Relaxed structures: amorphous Hf56Ti31Si13 oxide

A learned potential made each cell by melting and quenching, and DFT then relaxed it at 0 K.

A cell of the glass, with its volume free (Hf19O66Si4Ti10), relaxed in r2SCAN+rVV10:
99
Lattice="10.726 0 0 0 10.726 0 0 0 10.726" pbc="T T T"
O 2.725 5.481 0.045
Hf 7.916 7.1 0.034
O 0.388 0.846 0.053
Ti 0.726 6.81 0.1
O 7.458 5.119 0.432
O 0.186 5.049 0.535
O 9.87 7.545 0.503
Hf 10.272 9.714 0.592
O 7.45 1.672 0.757
O 3.723 8.299 0.793
Ti 1.965 1.483 1.115
O 3.008 3.058 1.072
Hf 9.478 2.118 1.215
O 2.674 10.461 1.178
O 5.139 6.283 1.338
O 5.729 10.305 1.344
O 0.667 2.729 1.756
Hf 1.754 4.535 1.848
O 1.548 6.84 1.971
O 7.648 7.827 1.961
O 9.576 0.335 2.057
Hf 5.585 8.302 2.054
Hf 5.896 1.535 2.234
Hf 6.584 5.134 2.263
Hf 2.402 8.718 2.344
O 0.434 9.269 2.328
O 8.811 3.307 2.609
O 5.742 3.473 2.557
O 1.701 0.848 3.218
O 4.223 1.172 3.192
O 0.173 4.898 3.187
O 8.295 5.576 3.375
O 2.704 5.144 3.54
O 6.093 6.696 3.522
O 4.091 8.361 3.457
O 7.165 0.964 3.564
Si 9.409 4.406 3.632
Hf 8.181 7.591 3.912
O 6.426 9.119 3.944
Hf 10.645 10.61 3.89
Ti 1.014 6.518 4.026
O 10.141 7.199 4.146
Si 2.991 1.216 4.236
O 1.727 8.285 4.263
O 8.821 9.636 4.272
Si 7.336 10.381 4.46
O 10.235 1.585 4.752
O 2.9 2.698 4.925
O 9.421 4.085 5.189
Hf 5.181 7.388 5.179
O 3.032 10.703 5.26
Hf 3.13 4.612 5.443
O 5.099 5.205 5.579
O 1.222 5.472 5.679
O 7.237 7.405 5.681
O 3.325 6.947 5.771
O 0.539 9.984 5.819
O 7.122 0.005 5.995
Hf 2.583 8.905 6.018
Ti 10.144 2.701 6.193
O 4.597 9.002 6.625
O 9.415 6.651 6.676
O 8.811 2.002 7.065
O 0.965 1.993 7.189
Ti 0.214 6.069 7.172
O 1.147 7.863 7.211
O 9.096 9.073 7.291
Ti 7.904 7.603 7.416
Ti 0.181 9.437 7.454
Hf 8.196 0.221 7.609
O 3.625 4.102 7.637
Hf 5.447 5.051 7.586
O 5.813 7.065 7.61
O 10.428 4.276 7.656
O 6.895 3.887 8.073
Si 5.176 8.634 8.138
O 1.929 10.181 8.199
O 6.826 9.152 8.25
O 10.208 0.172 8.517
Ti 1.114 1.22 8.738
O 8.173 6.62 8.885
O 7.127 1.09 9.037
O 3.867 7.891 9.001
O 0.47 6.144 9.088
O 4.845 10.058 9.153
O 1.377 3.203 9.514
Ti 10.644 4.245 9.483
O 4.902 5.246 9.555
Hf 7.114 3.03 9.822
Hf 3.503 3.598 9.772
O 2.775 1.226 9.889
Hf 3.013 9.78 9.976
O 9.259 3.109 10.088
O 5.203 2.725 10.297
Hf 6.609 10.241 10.274
O 1.239 8.684 10.446
Ti 4.197 6.652 10.519
O 8.455 9.513 10.463
O 6.156 8.103 10.593

A cell of the glass, with its volume free (Hf18O66Si5Ti10), relaxed in r2SCAN+rVV10:
99
Lattice="10.5716 0 0 0 10.5716 0 0 0 10.5716" pbc="T T T"
Hf 7.169 1.62 0.015
O 0.213 2.006 0.161
O 6.321 10.367 0.173
Si 10.507 0.297 0.31
O 0.011 5.896 0.257
Hf 10.093 3.837 0.474
O 8.095 3.384 0.555
Hf 6.836 6.515 0.639
O 9.917 9.253 0.666
O 3.7 3.584 0.793
Hf 4.722 9.217 0.826
O 1.651 8.203 0.916
Si 2.447 4.556 1.079
Hf 7.922 9.425 1.14
Ti 10.42 7.506 1.16
Hf 2.288 1.677 1.313
O 3.978 0.52 1.392
O 2.782 6.02 1.527
O 6.326 8.201 1.582
O 0.936 0.318 1.653
O 6.085 2.203 1.737
O 8.602 7.148 1.716
O 8.301 0.883 1.806
O 1.313 3.733 1.961
O 6.308 5.248 2.126
O 9.425 4.004 2.442
O 3.676 8.591 2.399
Hf 7.377 3.584 2.519
Ti 2.458 7.39 2.806
Ti 4.866 1.334 2.898
O 0.348 7.485 2.867
O 5.866 10.179 2.974
O 8.645 9.378 3.064
O 3.032 1.86 3.218
Ti 8.559 0.546 3.644
O 4.833 3.427 3.622
Hf 0.239 4.457 3.896
O 4.152 6.515 3.907
Hf 9.019 7.516 3.937
O 1.763 5.703 3.979
O 10.235 0.886 4.097
O 7.616 2.21 4.052
Ti 5.245 5.106 4.089
O 6.997 7.726 4.234
Si 6.329 9.193 4.237
O 9.53 5.771 4.514
O 7.067 4.579 4.557
O 2.308 8.124 4.667
O 4.809 1.168 4.875
O 7.329 10.281 5.035
O 1.516 3.258 5.067
Hf 3.448 2.678 5.218
O 9.709 3.429 5.354
O 5.162 9.248 5.38
O 9.98 8.401 5.481
Ti 7.909 3.298 5.583
Hf 2.757 6.263 5.618
Hf 0.289 1.739 5.744
O 4.091 4.678 5.668
O 2.225 0.853 5.791
Hf 3.18 9.461 5.836
O 8.774 1.431 6.391
Hf 5.956 0.396 6.479
O 6.296 2.481 6.626
O 1.061 6.393 6.842
O 3.696 7.626 6.864
Ti 0.185 8.211 7.04
O 7.878 4.519 7.2
O 1.631 9.407 7.187
O 4.183 0.014 7.385
O 3.164 2.623 7.43
O 6.477 7.477 7.616
O 0.342 1.303 7.756
O 9.207 6.881 7.921
O 9.547 9.423 7.887
O 7.224 10.265 7.925
Ti 9.041 0.719 8.038
Hf 2.341 0.747 8.118
Ti 6.575 3.386 8.198
Si 8.658 5.399 8.346
Hf 4.764 6.711 8.34
Ti 7.85 8.445 8.255
O 5.292 4.739 8.38
O 3.011 5.494 8.49
O 7.973 2.254 8.745
O 9.969 4.499 8.8
Hf 1.041 5.792 8.84
O 1.06 7.764 9.088
Hf 3.679 3.516 9.197
O 5.549 2.495 9.483
O 7.623 5.472 9.592
O 3.405 9.152 9.748
O 1.088 10.283 9.733
O 2.811 1.714 9.805
O 7.773 8.167 9.996
Si 1.852 8.838 10.023
O 8.973 0.454 10.06
O 1.718 4.279 10.142
O 5.111 7.143 10.246

A cell of the glass, with its volume free (Hf19O68Si4Ti11), relaxed in r2SCAN+rVV10:
102
Lattice="10.705 0 0 0 10.705 0 0 0 10.705" pbc="T T T"
O 8.412 1.275 0.067
O 2.591 1.629 0.148
Ti 5.241 10.201 0.092
O 9.882 9.27 0.194
Hf 6.437 4.759 0.365
O 1.279 7.327 0.362
O 0.042 1.125 0.63
O 4.432 3.914 0.556
O 3.743 6.215 0.573
Hf 0.396 5.233 0.973
O 1.833 9.961 1.015
Si 1.568 0.848 1.108
Hf 3.129 8.097 1.145
O 5.061 1.226 1.225
O 7.801 3.705 1.255
Hf 9.284 2.504 1.497
O 2.078 4.481 1.683
O 4.665 9.376 1.836
Hf 0.061 8.616 1.922
O 5.923 5.066 2.265
Hf 3.913 5.138 2.432
O 10.5 6.579 2.439
O 1.549 1.57 2.6
O 10.457 3.972 2.568
O 3.879 7.14 2.785
O 1.84 8.361 2.816
O 8.872 8.574 2.832
O 6.408 7.675 2.963
O 8.823 1.39 3.083
O 3.858 3.156 3.22
Si 5.542 9.028 3.189
Hf 4.98 1.516 3.271
O 6.513 10.365 3.276
O 10.662 10.141 3.413
Hf 1.641 3.593 3.57
O 8.205 5.475 3.581
O 6.628 2.684 3.788
Ti 6.681 4.518 3.912
Ti 7.929 7.412 3.861
Hf 8.606 10.379 3.912
O 2.543 5.383 4.036
O 3.551 0.38 4.075
Ti 10.162 5.617 4.129
Hf 1.524 0.404 4.356
Hf 2.707 7.496 4.425
O 5.136 5.486 4.485
O 4.638 8.809 4.548
O 0.285 4.366 4.959
O 0.766 7.018 5.027
O 2.023 2.359 5.106
O 7.631 8.699 5.097
O 5.552 1.056 5.405
O 2.169 9.422 5.396
O 9.093 6.585 5.454
Ti 7.135 2.163 5.655
O 8.198 0.371 5.846
O 6.891 4.108 5.812
O 9.007 2.626 5.899
O 0.373 0.601 6.048
Si 4.613 5.644 6.011
Hf 4.313 10.249 5.999
O 3.574 6.875 6.229
Ti 10.459 7.262 6.505
O 9.942 9.028 6.494
O 4.168 4.197 6.634
O 2.968 0.834 7.037
Ti 9.656 1.447 7.018
Hf 2.626 2.77 7.026
O 5.798 6.216 7.007
Hf 7.924 9.22 7.055
O 5.85 9.227 7.212
Hf 1.4 9.972 7.322
O 6.602 2.244 7.43
O 0.775 2.945 7.649
O 3.337 9.182 7.6
O 0.135 5.822 7.704
Hf 6.366 4.298 7.844
O 0.926 8.149 8.042
Hf 4.56 7.772 8.161
O 8.498 0.039 8.322
O 8.333 7.686 8.309
O 9.069 2.442 8.524
O 8.184 5.042 8.546
O 0.362 0.225 8.73
Hf 10.244 4.083 8.752
O 2.962 6.615 8.806
O 3.491 3.263 8.949
O 5.248 5.419 9.238
Ti 1.094 6.768 9.175
Hf 7.112 1.311 9.256
O 5.034 0.852 9.423
Si 8.428 6.492 9.392
O 6.375 3.179 9.704
O 1.469 4.926 9.776
Ti 3.472 5.043 9.826
Ti 9.776 0.081 10.031
O 9.937 6.246 10.012
O 4.346 8.666 10.079
O 6.853 10.062 10.302
Ti 4.214 2.246 10.422
O 7.378 6.482 10.601
O 10.188 3.7 10.703

A cell of the glass, with its volume free (Hf19O66Si4Ti10), relaxed in r2SCAN+rVV10:
99
Lattice="10.7265 0 0 0 10.7265 0 0 0 10.7265" pbc="T T T"
Hf 4.714 10.141 0.044
Si 9.736 7.138 0.079
Hf 4.209 2.595 0.318
O 0.673 10.437 0.328
O 9.926 5.569 0.494
O 6.542 5.655 0.595
O 8.408 7.887 0.553
O 3.148 0.831 0.669
Ti 4.74 7.118 0.693
O 0.201 8.075 0.731
O 3.481 8.576 0.768
O 6.634 9.931 0.83
O 5.526 1.198 0.857
Hf 1.223 1.61 0.869
Si 7.153 0.897 0.97
O 10.324 3.092 1.099
O 2.463 3.277 1.078
O 7.486 2.491 1.544
O 4.861 3.742 1.901
O 1.455 5.66 1.872
O 5.96 7.791 2.113
Hf 7.682 8.785 2.128
Ti 0.145 9.686 2.058
Hf 6.708 4.443 2.185
Ti 2.975 4.821 2.168
O 7.973 0.301 2.41
O 0.007 0.811 2.412
O 4.054 6.369 2.388
Hf 10.393 4.957 2.487
Hf 9.185 2.151 2.753
O 9.246 6.664 2.839
O 1.73 9.465 2.776
O 8.567 4.106 2.966
O 9.626 9.025 3.222
O 0.198 3.142 3.51
O 2.527 4.278 3.822
O 6.37 5.589 3.828
Hf 5.07 7.362 3.994
O 5.697 1.363 4.155
O 3.815 8.872 4.174
O 7.044 9.084 4.164
Si 2.217 9 4.273
Ti 7.163 0.36 4.408
Ti 9.974 7.204 4.364
O 3.188 1.932 4.524
O 0.092 5.588 4.456
O 8.495 1.643 4.62
O 1.408 7.592 4.551
Ti 1.472 2.638 4.736
Si 4.67 2.172 5.125
O 3.945 6.236 5.138
Hf 2.085 5.713 5.27
O 1.646 10.013 5.371
O 8.488 6.782 5.464
O 5.364 3.602 5.64
O 0.163 1.661 5.723
Hf 6.844 5.327 5.785
O 8.324 4.141 5.935
O 1.687 3.752 6.137
Hf 7.797 8.635 6.129
O 7.237 10.644 6.133
O 6.129 7.409 6.163
O 9.951 8.694 6.323
O 4.621 1.528 6.643
Hf 9.072 2.471 6.624
Hf 0.422 10.618 6.801
O 1.489 6.241 7.099
O 4.413 9.511 7.063
O 2.037 0.962 7.499
O 9.346 0.548 7.578
O 7.202 2.186 7.646
Hf 5.247 3.158 7.809
O 6.291 5.045 7.809
Hf 0.235 7.557 7.833
Ti 3.784 0.283 7.917
O 10.376 3.297 7.901
O 3.5 4.318 7.861
Ti 5.292 8.186 7.914
O 4.047 6.947 7.982
O 7.241 8.953 8.025
Hf 1.843 2.987 8.092
Hf 7.492 0.324 8.447
O 0.798 9.374 8.407
Ti 2.861 5.834 8.86
O 5.491 0.252 9.01
O 3.692 2.164 8.999
O 9.647 7.017 9.164
O 1.411 4.604 9.338
O 3.206 9.978 9.328
O 1.639 7.202 9.387
O 8.365 4.168 9.559
Ti 6.822 4.908 9.626
O 0.822 2.153 9.757
O 5.726 3.471 9.823
Hf 10.327 3.886 9.926
O 5.369 8.168 9.902
O 8.016 0.868 10.294
Hf 1.788 8.945 10.297
O 3.855 5.765 10.473

A cell of the glass, with its volume free (Hf18O66Si5Ti10), relaxed in r2SCAN+rVV10:
99
Lattice="10.5645 0 0 0 10.5645 0 0 0 10.5645" pbc="T T T"
O 2.398 4.146 0.34
Hf 0.066 8.688 0.383
O 1.943 9.603 0.631
O 3.598 1.429 0.693
Hf 8.346 0.462 0.838
O 4.216 8.736 0.884
O 6.878 9.607 0.866
Hf 1.558 0.96 1.01
O 6.46 6.818 0.976
Ti 2.284 5.744 1.191
O 0.742 6.755 1.2
Hf 5.074 0.103 1.278
O 6.447 1.539 1.256
O 10.301 10.535 1.331
O 5.038 4.012 1.409
O 8.426 5.066 1.413
O 9.066 7.94 1.436
Hf 7.114 3.44 1.719
O 4.146 6.368 1.802
O 8.801 2.247 1.999
Si 4.032 7.942 2.294
Hf 7.252 8.149 2.263
Hf 9.717 6.254 2.439
O 1.355 1.881 2.778
O 0.009 4.543 3.024
O 2.459 5.124 3.045
O 2.636 8.053 3.012
O 5.319 8.682 3.016
O 8.052 10.154 2.953
Hf 4.438 4.63 3.215
O 4.17 0.342 3.263
Hf 10.096 2.673 3.485
O 6.316 3.394 3.563
O 8.279 7.002 3.721
O 5.504 6.128 3.901
O 0.348 7.028 4.038
O 3.899 2.997 4.249
O 1.535 10.237 4.357
Si 8.296 0.06 4.493
Hf 2.592 1.491 4.457
Ti 1.733 8.524 4.611
O 9.459 1.195 4.804
Hf 1.098 5.042 4.812
Hf 5.156 9.876 4.835
O 6.781 0.63 4.922
O 1.025 2.965 4.998
O 9.046 3.768 4.955
O 6.33 8.32 5.319
O 8.829 9.358 5.285
Hf 5.786 2.611 5.414
O 3.536 8.543 5.407
Ti 6.304 6.505 5.46
Hf 9.423 7.513 5.535
O 6.404 4.547 5.825
O 2.735 5.416 5.779
O 4.333 0.91 5.867
O 0.909 8.129 6.198
O 10.463 5.755 6.337
O 7.982 6.284 6.273
Ti 8.176 4.348 6.408
O 1.921 1.287 6.494
Ti 0.067 1.556 6.546
O 4.36 3.251 6.758
O 4.883 6.519 6.764
Si 4.045 7.917 6.827
O 7.309 2.52 6.863
O 4.933 9.222 7.303
O 9.766 0.248 7.47
Hf 3.536 4.877 7.533
Ti 3.488 1.461 7.624
O 9.416 8.154 7.569
O 0.017 2.916 7.653
O 2.889 7.575 7.88
Hf 0.665 6.93 7.957
O 7.318 9.684 8.126
Si 8.961 9.58 8.2
O 8.284 4.329 8.308
O 1.646 5.16 8.381
O 2.914 0.102 8.565
O 2.889 2.987 8.66
Si 5.878 9.275 8.685
Ti 7.162 2.662 8.79
O 5.338 2.138 8.914
Ti 0.972 3.452 9.215
O 5.512 7.755 9.206
O 1.059 8.461 9.229
O 4.682 5.036 9.324
O 9.748 6.484 9.466
Hf 3.05 8.89 9.64
O 8.14 1.477 9.662
O 5.055 10.195 9.711
O 9.213 9.615 9.817
O 0.937 1.805 9.989
Ti 8.786 5.067 9.982
Hf 4.268 3.174 10.29
O 6.971 3.852 10.273
O 10.197 4.034 10.277
O 3.046 6.843 10.347
Ti 5.015 6.517 10.468

A cell of the glass, with its volume free (Hf19O68Si4Ti11), relaxed in r2SCAN+rVV10:
102
Lattice="10.8079 0 0 0 10.8079 0 0 0 10.8079" pbc="T T T"
O 5.69 4.035 0.063
Ti 0.88 10.175 0.066
O 0.024 8.519 0.159
O 2.564 9.552 0.195
O 0.474 5.454 0.253
O 2.726 4.226 0.443
O 8.871 10.358 0.44
Hf 4.232 10.773 0.596
O 8.329 5.171 0.659
Ti 9.277 1.301 0.807
Ti 4.228 3.218 0.962
Ti 1.016 7.226 1.01
O 5.95 9.946 0.957
Si 6.842 4.644 1.084
O 7.936 8.001 1.191
Ti 1.003 3.816 1.364
O 0.344 0.399 1.495
O 4.854 1.613 1.781
O 6.32 5.967 1.933
O 10.178 2.767 1.999
O 7.023 3.487 2.174
O 10.452 6.83 2.21
Hf 7.483 9.877 2.16
O 8.173 1.027 2.298
O 2.087 2.581 2.376
O 4.253 4.217 2.487
O 2.079 7.647 2.48
O 3.664 10.232 2.508
Hf 8.48 6.681 2.699
O 1.27 4.846 2.916
Hf 0.596 1.497 3.245
Hf 8.275 2.791 3.485
O 8.467 8.673 3.486
Hf 4.891 0.742 3.641
O 9.111 4.701 3.575
Hf 5.162 5.866 3.609
O 6.226 10.117 3.832
Hf 2.538 9.127 3.857
Hf 0.833 6.58 4.001
O 0.398 8.846 3.951
Hf 2.876 3.803 4.105
O 1.712 0.165 4.161
O 3.219 5.832 4.193
O 7.007 6.503 4.313
O 6.454 1.932 4.43
O 4.562 7.919 4.421
O 9.736 1.588 4.453
O 9.613 6.83 4.538
O 3.78 2.044 4.764
O 5.183 4.224 4.788
Ti 9.698 8.767 4.894
O 1.313 2.603 4.962
O 3.818 10.344 5.213
O 7.741 3.73 5.297
O 2.086 7.702 5.341
Si 6.209 3.175 5.506
Ti 9.276 5.024 5.463
O 0.396 5.288 5.557
Ti 5.11 9.092 5.744
O 9.078 10.264 5.936
Hf 2.397 1.081 5.971
Si 6.958 6.78 5.953
O 2.692 4.483 6.151
Hf 3.464 6.489 6.235
O 6.985 8.422 6.181
O 5.475 6.263 6.314
Hf 9.977 1.428 6.45
O 9.934 3.481 6.499
O 10.36 8.054 6.528
O 0.714 10.734 6.491
O 8.217 6.042 6.602
Ti 1.023 4 6.905
O 5.972 2.847 7.047
O 4.112 8.406 7.113
O 5.765 10.611 7.108
O 0.98 2.12 7.412
Hf 7.715 9.974 7.476
O 8.303 1.25 7.634
Ti 0.136 9.336 7.559
O 3.419 0.967 7.738
O 3.071 6.356 8.235
Si 4.806 0.365 8.337
O 0.366 4.993 8.395
O 2.556 3.585 8.55
O 1.519 8.735 8.539
O 9.488 9.729 8.597
Hf 7.158 2.546 8.691
O 8.003 4.292 8.753
O 7.105 8.927 9.02
Hf 3.233 8.248 9.143
O 5.669 1.3 9.345
Ti 1.865 2.05 9.353
O 9.285 6.894 9.395
O 4.372 9.956 9.36
O 0.816 0.43 9.453
Hf 2.036 5.202 9.588
Hf 9.486 5.057 9.727
Hf 8.633 8.562 10.189
O 8.415 2.183 10.375
O 0.636 2.961 10.404
O 3.214 1.679 10.61
O 2.526 6.973 10.602
